Relaxed structures from a DFT study of Si on Al's site at the threading screw (c-type) dislocation in AlN (P63mc)

They can include metastable forms and reference structures, such as a clean host or a free molecule. Learned potentials proposed many of the starting structures, and made any amorphous part.

The defect in the dipole's cell (Al335N336Si, charge +1), relaxed in r2SCAN:
672
Lattice="17.0646 -18.8737 2.4891 20.2065 18.8737 -2.4891 0 0 9.9566" pbc="T T T"
N 26.644 11.685 -1.42
N 17.38 11.669 -1.328
N 15.846 14.32 -1.311
N 20.46 11.693 -1.206
N 23.553 11.696 -1.238
N 18.909 14.405 -1.099
N 22.005 14.405 -1.051
Al 14.231 9.881 -1.019
Al 26.671 9.887 -0.875
Al 15.802 7.217 -0.824
Al 17.354 9.878 -0.764
Al 15.8 12.53 -0.82
N 20.445 17.11 -0.797
Al 25.115 7.196 -0.746
Al 20.453 9.888 -0.655
Al 23.561 9.892 -0.692
Al 25.119 12.583 -0.678
Al 17.349 4.501 -0.558
Al 18.901 7.188 -0.648
Al 22.006 7.194 -0.623
Al 18.9 12.583 -0.623
Al 22.008 12.586 -0.576
Al 20.454 4.497 -0.468
Al 23.567 4.501 -0.524
Al 17.34 15.268 -0.513
Al 20.453 15.278 -0.391
Al 18.908 1.808 -0.233
Al 22.021 1.808 -0.223
N 4.909 4.508 -0.11
N 31.15 1.843 -0.001
Al 23.527 -0.88 0.122
Al 1.794 0.887 0.085
Al 4.893 0.886 0.086
Al 35.946 0.882 0.133
N 7.978 4.615 0.094
Al 14.124 -0.923 0.196
Al 7.937 0.93 0.247
N 9.334 2.075 0.17
N 32.817 4.509 0.209
Al 26.569 -0.933 0.33
Al 32.745 0.913 0.257
N 9.598 7.207 0.403
Al 15.772 -3.579 0.492
Al 25.08 -3.6 0.544
Al 6.45 3.598 0.478
N 11.156 9.893 0.549
N 11.069 -4.499 0.597
N 11.159 4.502 0.587
N 29.786 -4.505 0.688
Al 11.064 1.501 0.671
N 29.699 4.5 0.683
Al 12.669 -3.526 0.821
Al 29.699 -1.505 0.76
Al 7.977 6.349 0.807
N 12.71 7.202 0.761
Al 26.601 -6.349 0.904
Al 31.304 3.528 0.893
Al 9.446 3.771 0.88
N 28.188 7.196 0.879
N 14.259 9.897 0.882
Al 28.076 -3.776 0.976
N 12.876 1.959 1.036
N 26.634 9.88 1.024
N 7.978 -4.482 1.052
N 31.499 -1.966 1.119
N 26.632 4.489 1.136
N 14.284 4.551 1.095
N 15.818 7.208 1.077
N 17.362 9.898 1.134
N 15.806 12.598 1.076
Al 11.133 -6.28 1.176
N 9.563 -1.733 1.217
Al 11.118 6.301 1.167
N 25.085 7.19 1.151
N 20.45 9.897 1.246
N 23.542 9.898 1.208
N 25.091 12.599 1.224
Al 9.574 -8.984 1.316
Al 29.741 -6.308 1.28
N 4.9 -4.473 1.343
N 28.202 1.756 1.264
N 17.349 4.471 1.342
Al 29.777 6.288 1.276
N 18.903 7.182 1.252
N 21.994 7.189 1.278
Al 12.673 8.994 1.321
N 18.904 12.608 1.276
N 21.997 12.604 1.324
N 20.445 4.474 1.433
N 23.54 4.487 1.377
N 17.348 15.312 1.379
Al 8.018 -6.295 1.548
Al 9.566 -3.613 1.507
N 6.426 -1.771 1.524
Al 28.223 8.99 1.464
Al 14.223 11.683 1.48
N 20.447 15.305 1.508
Al 31.335 -3.688 1.643
N 34.396 -1.744 1.636
N 15.775 1.746 1.577
N 25.064 1.799 1.558
Al 28.21 3.62 1.572
Al 12.705 3.678 1.557
Al 14.237 6.34 1.575
Al 26.663 6.31 1.635
Al 15.788 9.002 1.622
N 3.345 -1.766 1.665
N 18.888 1.767 1.669
N 21.994 1.773 1.679
Al 25.105 8.99 1.716
Al 17.342 11.685 1.75
Al 26.653 11.658 1.662
Al 15.771 14.38 1.744
Al 17.335 6.294 1.812
Al 18.894 8.988 1.799
Al 22 8.994 1.833
Al 23.555 11.688 1.84
Al 6.468 -3.605 1.912
Al 15.774 3.604 1.913
Al 20.444 6.294 1.911
Al 23.549 6.304 1.859
Al 20.447 11.688 1.87
N 17.31 -0.931 1.99
N 20.434 -0.923 1.984
N 23.539 -0.923 2.026
N 1.786 0.928 1.986
N 4.894 0.933 1.992
N 35.93 0.933 2.028
Al 25.096 3.629 1.96
Al 18.885 14.382 1.977
Al 22.001 14.381 2.026
Al 3.357 -3.597 2.073
N 14.101 -0.977 2.117
N 7.942 0.944 2.112
Al 18.885 3.6 2.073
Al 21.994 3.605 2.087
Al 7.881 -0.883 2.22
N 26.579 -0.885 2.199
Al 10.67 -0.714 2.201
Al 29.32 0.742 2.229
Al 14.141 0.945 2.185
Al 26.552 0.954 2.212
N 32.71 0.977 2.183
N 18.859 -14.376 2.328
N 18.878 -3.61 2.261
N 21.994 -3.607 2.286
Al 32.766 -0.954 2.254
Al 4.89 -0.908 2.333
Al 17.321 0.909 2.334
Al 20.437 17.07 2.273
N 15.732 -14.377 2.42
N 20.433 -6.293 2.442
N 15.757 -3.618 2.388
N 25.108 -3.604 2.45
Al 1.796 -0.907 2.373
Al 35.952 -0.908 2.374
Al 20.435 0.911 2.368
Al 23.533 0.918 2.355
N 10.974 1.003 2.434
N 6.468 3.624 2.384
N 17.309 -11.689 2.511
N 20.422 -11.678 2.483
N 18.872 -8.989 2.519
N 17.32 -6.299 2.491
N 23.549 -6.296 2.545
N 29.609 -0.961 2.509
N 23.521 -11.645 2.605
N 15.764 -9.001 2.629
N 21.981 -8.975 2.555
N 14.194 -11.677 2.688
N 25.101 -8.992 2.74
N 14.209 -6.338 2.688
N 12.64 -3.68 2.727
Al 15.746 -1.768 2.726
Al 18.874 -1.781 2.665
Al 21.983 -1.779 2.688
Al 3.346 1.784 2.671
N 9.551 3.699 2.739
N 8.023 6.328 2.707
N 26.65 -6.315 2.804
N 28.183 -3.674 2.834
Al 25.071 -1.767 2.821
Al 6.43 1.788 2.771
Al 34.38 1.768 2.781
N 31.267 3.678 2.802
Al 17.31 -15.294 2.871
Al 20.416 -15.294 2.852
N 12.64 -8.991 2.883
Al 20.432 -4.476 2.917
Al 14.201 -15.296 3.038
Al 18.872 -12.596 3.03
N 11.071 -11.678 2.993
Al 17.331 -4.478 2.966
Al 23.535 -4.479 3.009
Al 9.49 1.853 3.044
Al 4.903 4.487 2.965
Al 15.769 -12.595 3.131
Al 21.968 -12.586 3.078
Al 17.332 -9.898 3.142
Al 20.426 -9.886 3.107
Al 18.882 -7.183 3.071
Al 21.977 -7.175 3.102
N 11.085 -6.299 3.077
Al 28.133 -1.826 3.123
N 11.159 6.279 3.068
Al 23.514 -9.87 3.226
N 9.533 -8.986 3.215
Al 15.791 -7.203 3.191
N 29.78 -6.276 3.18
Al 14.244 -4.536 3.173
Al 7.974 4.524 3.225
Al 32.888 4.536 3.247
N 29.723 6.289 3.18
N 12.711 8.973 3.221
Al 14.229 -9.888 3.322
Al 25.071 -7.197 3.288
Al 26.606 -4.514 3.309
Al 12.728 -1.956 3.312
Al 12.667 -12.582 3.375
N 7.957 -6.326 3.449
N 9.423 -3.721 3.377
Al 31.38 1.959 3.364
N 28.191 8.991 3.365
N 14.267 11.674 3.377
Al 26.633 -9.879 3.478
Al 12.68 -7.198 3.474
N 31.302 -3.526 3.543
N 12.673 3.524 3.454
N 28.051 3.651 3.498
N 14.252 6.272 3.469
N 26.616 6.323 3.538
Al 9.565 7.192 3.473
N 15.811 8.976 3.52
Al 11.122 -9.89 3.619
Al 28.186 -7.19 3.593
N 25.084 8.997 3.616
Al 11.124 9.886 3.628
N 17.369 11.68 3.645
N 26.635 11.674 3.564
N 15.834 14.385 3.628
Al 11.102 -4.508 3.662
Al 11.074 4.496 3.684
N 17.351 6.267 3.711
N 18.908 8.976 3.698
N 21.998 8.989 3.734
N 23.549 11.702 3.741
Al 9.568 -7.202 3.834
Al 29.705 -4.497 3.78
N 6.426 -3.573 3.822
N 10.964 -1.372 3.796
N 15.791 3.561 3.803
Al 29.757 4.516 3.755
N 20.448 6.274 3.811
N 23.534 6.288 3.762
Al 12.663 7.188 3.85
N 20.456 11.694 3.771
N 29.519 1.412 3.862
N 25.055 3.604 3.868
N 18.909 14.4 3.879
N 22.008 14.407 3.927
N 3.336 -3.569 3.972
N 18.891 3.571 3.971
N 21.985 3.574 3.987
Al 28.214 7.212 3.953
Al 14.228 9.879 3.961
N 7.901 -0.866 4.067
N 14.134 0.866 4.1
N 26.633 1.048 4.052
Al 14.201 4.485 4.149
Al 26.662 9.884 4.107
Al 15.793 12.568 4.136
Al 7.967 -4.589 4.168
Al 9.286 -2.051 4.202
N 4.875 -0.875 4.232
N 32.763 -0.864 4.171
N 17.32 0.876 4.228
Al 15.778 7.188 4.153
Al 25.09 7.224 4.233
Al 17.341 9.879 4.209
N 20.463 17.108 4.175
N 1.785 -0.877 4.272
N 35.94 -0.873 4.268
N 20.444 0.881 4.268
N 23.555 0.885 4.257
Al 12.467 1.765 4.256
Si 27.964 2.073 4.28
Al 26.581 4.6 4.252
Al 18.886 7.187 4.328
Al 20.446 9.89 4.323
Al 23.552 9.901 4.287
Al 25.117 12.587 4.301
Al 4.899 -4.498 4.421
Al 31.134 -1.793 4.362
Al 17.317 4.491 4.417
Al 21.991 7.202 4.357
Al 18.898 12.579 4.355
Al 22.006 12.589 4.403
Al 20.432 4.498 4.51
Al 23.525 4.52 4.462
Al 17.348 15.263 4.465
N 15.814 -1.823 4.622
N 18.908 -1.808 4.565
N 22.03 -1.802 4.59
N 3.371 1.81 4.572
Al 15.715 1.801 4.597
Al 20.458 15.276 4.584
Al 3.342 -1.804 4.749
Al 6.429 -1.805 4.661
N 25.175 -1.793 4.73
Al 34.354 -1.805 4.657
N 6.512 1.81 4.673
Al 18.872 1.806 4.738
N 34.432 1.822 4.676
Al 25.078 1.853 4.686
N 17.302 -15.261 4.771
N 20.419 -15.26 4.752
N 20.454 -4.493 4.818
Al 21.992 1.81 4.758
N 14.179 -15.258 4.934
N 18.872 -12.578 4.93
N 17.339 -4.505 4.866
N 23.578 -4.494 4.913
N 9.695 1.857 4.901
N 4.934 4.499 4.868
N 15.754 -12.576 5.03
N 21.983 -12.569 4.98
N 17.328 -9.896 5.042
N 20.436 -9.881 5.008
N 18.889 -7.192 4.971
N 22.001 -7.183 5.003
N 28.367 -1.856 4.99
N 23.544 -9.872 5.125
N 15.79 -7.227 5.09
N 14.271 -4.613 5.07
N 12.917 -2.072 5.145
Al 17.357 -0.883 5.062
Al 20.456 -0.883 5.061
Al 23.575 -0.872 5.112
Al 1.814 0.886 5.064
Al 4.93 0.883 5.075
Al 35.988 0.884 5.101
N 8.055 4.515 5.116
N 32.899 4.605 5.143
Al 17.302 -17.09 5.175
N 14.208 -9.879 5.22
N 25.115 -7.198 5.185
N 26.697 -4.51 5.202
Al 14.312 -0.927 5.222
Al 8.124 0.925 5.176
N 31.532 2.049 5.192
N 12.643 -12.541 5.267
Al 18.896 -3.577 5.34
Al 26.783 -1.019 5.311
Al 32.947 0.911 5.284
Al 18.869 -14.394 5.405
N 26.669 -9.887 5.377
N 12.649 -7.205 5.376
Al 22.001 -3.576 5.362
N 9.611 7.193 5.371
Al 15.765 -14.395 5.498
N 11.087 -9.89 5.52
N 28.239 -7.201 5.492
Al 20.438 -6.275 5.52
Al 15.797 -3.595 5.454
Al 25.106 -3.587 5.54
Al 6.475 3.581 5.472
N 11.158 9.881 5.528
Al 17.33 -11.697 5.588
Al 20.424 -11.687 5.561
Al 18.884 -8.985 5.596
Al 21.977 -8.975 5.635
Al 17.343 -6.285 5.565
Al 23.541 -6.279 5.626
N 11.09 -4.499 5.562
Al 11.186 -1.496 5.647
N 11.18 4.498 5.578
N 29.737 4.511 5.644
Al 23.512 -11.67 5.692
Al 15.796 -9.002 5.709
N 9.538 -7.197 5.735
N 29.817 -4.508 5.675
Al 29.838 1.487 5.715
N 12.707 7.187 5.747
Al 14.232 -11.674 5.761
Al 25.082 -8.988 5.818
Al 14.27 -6.347 5.781
Al 9.579 3.527 5.801
Al 8.017 6.293 5.778
Al 26.644 -6.297 5.875
Al 12.802 -3.768 5.855
Al 28.224 -3.547 5.898
Al 31.445 3.759 5.931
N 28.188 7.21 5.853
N 14.263 9.877 5.859
Al 12.678 -8.993 5.96
N 9.374 -1.955 6.014
N 28.037 2.012 5.993
N 14.272 4.482 6.031
N 15.813 7.184 6.049
N 26.644 9.903 6.006
N 15.845 12.54 6.036
Al 11.121 -11.678 6.076
Al 11.131 -6.297 6.141
N 7.965 -4.547 6.072
N 26.612 4.559 6.145
N 25.081 7.213 6.133
N 17.37 9.872 6.108
N 12.689 1.735 6.196
Al 11.114 6.28 6.157
Al 29.784 6.316 6.248
N 18.906 7.175 6.229
N 20.455 9.893 6.225
N 23.545 9.907 6.187
N 25.103 12.61 6.2
Al 9.574 -8.986 6.292
Al 29.742 -6.293 6.27
N 4.899 -4.466 6.321
N 31.323 -1.74 6.289
N 17.35 4.473 6.32
N 21.998 7.186 6.258
Al 12.675 8.98 6.299
N 18.916 12.597 6.257
N 22.006 12.606 6.303
N 20.452 4.471 6.412
N 23.548 4.476 6.362
Al 28.229 9.005 6.444
Al 14.24 11.661 6.447
N 17.377 15.299 6.374
Al 9.544 -3.675 6.534
N 15.825 1.773 6.501
Al 12.683 3.615 6.486
Al 14.232 6.295 6.529
N 20.467 15.305 6.484
Al 8.011 -6.335 6.551
Al 31.315 -3.631 6.583
N 34.447 -1.773 6.56
N 6.475 -1.743 6.557
N 18.908 1.769 6.64
N 25.143 1.752 6.585
Al 28.203 3.722 6.6
Al 26.657 6.353 6.643
Al 15.789 8.982 6.595
Al 26.677 11.693 6.641
N 3.362 -1.763 6.65
N 22.02 1.767 6.659
Al 25.109 9.01 6.699
Al 17.364 11.65 6.727
Al 15.847 14.276 6.741
Al 17.338 6.292 6.79
Al 23.556 6.302 6.84
Al 18.902 8.977 6.777
Al 22.006 8.993 6.812
Al 20.459 11.683 6.849
Al 23.566 11.695 6.818
Al 6.474 -3.6 6.891
Al 15.781 3.607 6.89
Al 25.116 3.616 6.947
Al 20.449 6.29 6.89
N 17.356 -0.93 6.968
N 20.464 -0.924 6.962
N 23.59 -0.929 7.006
N 1.812 0.928 6.965
N 4.938 0.935 6.971
N 35.972 0.932 7.007
Al 18.892 3.6 7.048
Al 18.914 14.372 6.957
Al 22.019 14.382 7.004
N 17.318 -17.061 7.075
Al 3.362 -3.594 7.055
N 14.308 -0.941 7.087
N 8.148 0.98 7.097
Al 22.003 3.6 7.07
N 18.894 -3.61 7.241
N 26.791 -0.98 7.187
Al 8.109 -0.941 7.164
Al 11.577 0.719 7.178
Al 14.368 0.886 7.197
Al 26.732 0.938 7.238
N 32.915 0.939 7.152
N 18.875 -14.376 7.306
N 22.01 -3.61 7.262
Al 4.929 -0.905 7.315
Al 32.997 -0.892 7.269
Al 35.991 -0.91 7.349
Al 30.201 -0.723 7.258
Al 17.36 0.911 7.308
Al 20.457 0.91 7.346
Al 23.573 0.911 7.343
Al 20.474 17.069 7.258
N 15.761 -14.367 7.397
N 20.441 -6.296 7.421
N 15.78 -3.621 7.36
N 25.126 -3.616 7.433
N 11.277 -0.999 7.41
Al 1.815 -0.906 7.352
N 6.49 3.62 7.368
N 17.321 -11.684 7.489
N 20.434 -11.683 7.462
N 18.88 -8.99 7.497
N 21.991 -8.985 7.535
N 17.331 -6.301 7.467
N 23.556 -6.299 7.525
N 29.87 1.002 7.474
N 23.545 -11.677 7.588
N 15.774 -8.991 7.609
Al 18.903 -1.781 7.647
Al 3.372 1.784 7.646
N 14.218 -11.646 7.661
N 25.106 -9.002 7.715
N 14.226 -6.325 7.682
N 12.698 -3.696 7.714
Al 15.819 -1.785 7.748
Al 22.009 -1.781 7.664
Al 6.502 1.77 7.707
N 9.608 3.681 7.707
N 8.036 6.337 7.67
Al 20.433 -15.295 7.83
N 26.664 -6.338 7.766
N 28.24 -3.682 7.8
Al 25.127 -1.775 7.778
Al 34.443 1.784 7.8
N 31.333 3.682 7.789
Al 17.329 -15.293 7.85
N 12.646 -8.98 7.86
Al 17.345 -4.484 7.941
Al 20.443 -4.479 7.895
Al 4.915 4.479 7.946
Al 14.234 -15.279 8.001
Al 18.882 -12.596 8.009
N 11.087 -11.662 7.977
Al 18.889 -7.185 8.049
N 11.09 -6.275 8.042
Al 23.543 -4.482 7.995
Al 12.759 -1.85 8.019
Al 15.782 -12.586 8.106
Al 21.98 -12.596 8.06
Al 17.338 -9.894 8.121
Al 20.432 -9.89 8.086
Al 21.984 -7.182 8.081
Al 31.377 1.841 8.095
N 11.163 6.298 8.059
N 29.739 6.277 8.147
Al 23.525 -9.89 8.201
N 9.539 -8.967 8.193
Al 15.803 -7.198 8.178
N 29.785 -6.307 8.171
Al 14.274 -4.521 8.201
Al 26.631 -4.542 8.241
Al 8.002 4.536 8.155
N 12.713 8.983 8.199
Al 14.24 -9.869 8.302
Al 25.078 -7.206 8.258
Al 9.52 1.958 8.293
Al 32.914 4.518 8.273
N 28.196 8.981 8.343
N 14.269 11.67 8.348
Al 12.708 -12.529 8.361
Al 12.684 -7.186 8.447
N 7.997 -6.268 8.445
N 31.445 -3.727 8.449
N 9.577 -3.52 8.432
Al 28.161 -1.97 8.397
N 12.825 3.722 8.357
N 14.292 6.327 8.43
Al 26.635 -9.894 8.454
N 28.225 3.515 8.483
N 26.651 6.274 8.537
Al 9.566 7.194 8.457
N 15.823 8.992 8.496
Al 11.127 -9.873 8.6
Al 28.188 -7.204 8.577
Al 11.146 4.509 8.643
N 25.097 8.983 8.597
Al 11.122 9.879 8.606
Al 11.175 -4.492 8.66
Al 29.775 -4.525 8.746
Al 29.818 4.498 8.742
N 17.366 6.276 8.692
N 23.552 6.275 8.737
N 18.917 8.974 8.678
N 22.005 8.984 8.712
Al 9.586 -7.182 8.825
N 6.458 -3.558 8.782
N 11.284 1.374 8.775
N 15.823 3.575 8.8
N 25.109 3.57 8.834
N 20.46 6.272 8.789
Al 12.68 7.201 8.816
N 29.912 -1.358 8.863
N 18.914 3.572 8.948
Al 28.233 7.197 8.939
N 3.358 -3.568 8.953
N 14.349 0.867 9.044
N 22.01 3.572 8.967
Al 8.049 -4.481 9.126
N 8.118 -0.863 9.079
N 32.966 -0.867 9.117
N 26.766 0.88 9.139
Al 14.282 4.591 9.148
Al 9.783 -1.761 9.235
N 4.933 -0.873 9.208
N 35.993 -0.875 9.248
N 17.375 0.877 9.208
N 20.467 0.881 9.245
N 23.584 0.879 9.234
Al 12.963 2.052 9.181
Al 26.694 4.491 9.199
Al 31.59 -2.059 9.263
N 1.814 -0.877 9.25
Al 28.445 1.764 9.286
Al 4.931 -4.487 9.397
N 18.877 -1.807 9.548
N 3.343 1.812 9.545
Al 6.536 -1.797 9.577
N 15.737 -1.808 9.649
N 21.993 -1.809 9.563
N 6.436 1.827 9.603
Al 15.82 1.807 9.637
Al 25.169 1.814 9.62
N 20.432 -15.26 9.729
Al 3.381 -1.802 9.72
N 25.08 -1.823 9.667
Al 34.451 -1.809 9.696
N 34.347 1.806 9.704
N 17.316 -15.26 9.751
N 17.313 -4.497 9.845
N 20.436 -4.495 9.796
N 14.203 -15.256 9.906
N 18.874 -12.576 9.909
N 23.549 -4.506 9.894
N 12.555 -1.857 9.876
N 15.76 -12.571 10.007
N 21.987 -12.575 9.96
N 17.321 -9.887 10.022
N 20.432 -9.883 9.987
N 18.877 -7.189 9.951
N 21.988 -7.188 9.98
Al 20.433 -0.883 10.04
N 23.537 -9.881 10.099
N 15.765 -7.197 10.076
N 26.612 -4.614 10.137
N 14.192 -4.515 10.092
Al 17.318 -0.88 10.052
Al 17.326 -17.09 10.157
N 14.205 -9.875 10.201
N 25.089 -7.229 10.157
N 27.967 -2.074 10.228
N 12.658 -12.553 10.26
N 12.636 -7.195 10.346
Al 18.878 -3.577 10.318
Al 21.982 -3.578 10.342
Al 18.878 -14.393 10.384
N 26.665 -9.889 10.356
Al 15.777 -14.389 10.473
Al 20.426 -11.689 10.539
N 11.089 -9.888 10.498
N 28.223 -7.208 10.479
Al 17.331 -6.277 10.548
Al 20.429 -6.276 10.498
Al 17.33 -11.69 10.567
Al 18.88 -8.983 10.575
Al 21.973 -8.978 10.611
Al 23.528 -6.288 10.6
Al 14.239 -11.671 10.748
Al 23.516 -11.675 10.662
Al 15.786 -8.985 10.689
N 9.541 -7.191 10.722
Al 25.07 -9.004 10.795
Al 14.229 -6.293 10.753
Al 12.677 -8.982 10.939
Al 11.127 -11.68 11.052
N 17.288 -17.064 12.058
